Relaxed crystal structures

YCrFeGe2 (I-4m2), relaxed in r2SCAN:
{"group": "I-4m2", "cell": {"a": 3.943, "c": 10.88}, "sites": [["Y", "2a", 0, 0, 0], ["Fe", "2c", 0, 0.5, 0.25], ["Cr", "2d", 0, 0.5, 0.75], ["Ge", "4e", 0, 0, 0.3828]]}

CrFe2Ge3 (Cmmm), relaxed in r2SCAN:
{"group": "Cmmm", "cell": {"a": 4.928, "b": 8.883, "c": 4.079}, "sites": [["Cr", "2b", 0.5, 0, 0], ["Fe", "4e", 0.25, 0.25, 0], ["Ge", "2a", 0, 0, 0], ["Ge", "4j", 0, 0.3337, 0.5]]}

CrFe2SnGe2 (Cmmm), relaxed in r2SCAN:
{"group": "Cmmm", "cell": {"a": 5.188, "b": 9.183, "c": 4.011}, "sites": [["Cr", "2b", 0.5, 0, 0], ["Fe", "4e", 0.25, 0.25, 0], ["Sn", "2a", 0, 0, 0], ["Ge", "4j", 0, 0.3322, 0.5]]}

CrFe2SnGe2 (Amm2), relaxed in r2SCAN:
{"group": "Amm2", "cell": {"a": 4.33, "b": 4.98, "c": 9.013}, "sites": [["Cr", "2a", 0, 0, 0.5055], ["Fe", "4d", 0, 0.256, 0.2485], ["Ge", "2a", 0, 0, 0.0009], ["Sn", "2b", 0.5, 0, 0.3347], ["Ge", "2b", 0.5, 0, 0.6635]]}

CrFe2Ge2Sb (Amm2), relaxed in r2SCAN:
{"group": "Amm2", "cell": {"a": 4.312, "b": 5.041, "c": 9.011}, "sites": [["Cr", "2a", 0, 0, 0.5055], ["Fe", "4d", 0, 0.2573, 0.2495], ["Ge", "2a", 0, 0, 0.0028], ["Sb", "2b", 0.5, 0, 0.3353], ["Ge", "2b", 0.5, 0, 0.6661]]}

CrFe2GaGe2 (Cmmm), relaxed in r2SCAN:
{"group": "Cmmm", "cell": {"a": 4.981, "b": 9.043, "c": 4.031}, "sites": [["Cr", "2b", 0.5, 0, 0], ["Fe", "4e", 0.25, 0.25, 0], ["Ga", "2a", 0, 0, 0], ["Ge", "4j", 0, 0.3347, 0.5]]}

CrFe2AlGe2 (Cmmm), relaxed in r2SCAN:
{"group": "Cmmm", "cell": {"a": 4.999, "b": 9.053, "c": 4.016}, "sites": [["Cr", "2b", 0.5, 0, 0], ["Fe", "4e", 0.25, 0.25, 0], ["Al", "2a", 0, 0, 0], ["Ge", "4j", 0, 0.3349, 0.5]]}

CrFe2GaGe2 (Amm2), relaxed in r2SCAN:
{"group": "Amm2", "cell": {"a": 4.132, "b": 4.942, "c": 8.895}, "sites": [["Cr", "2a", 0, 0, 0.501], ["Fe", "4d", 0, 0.2518, 0.2484], ["Ge", "2a", 0, 0, -0.0016], ["Ga", "2b", 0.5, 0, 0.3314], ["Ge", "2b", 0.5, 0, 0.6654]]}

CrFe2GaGe2 (Cmmm), relaxed in r2SCAN:
{"group": "Cmmm", "cell": {"a": 4.937, "b": 8.906, "c": 8.279}, "sites": [["Cr", "4l", 0, 0.5, 0.2542], ["Fe", "8m", 0.25, 0.25, 0.2534], ["Ge", "4k", 0, 0, 0.245], ["Ga", "4i", 0, 0.329, 0], ["Ge", "4j", 0, 0.3349, 0.5]]}
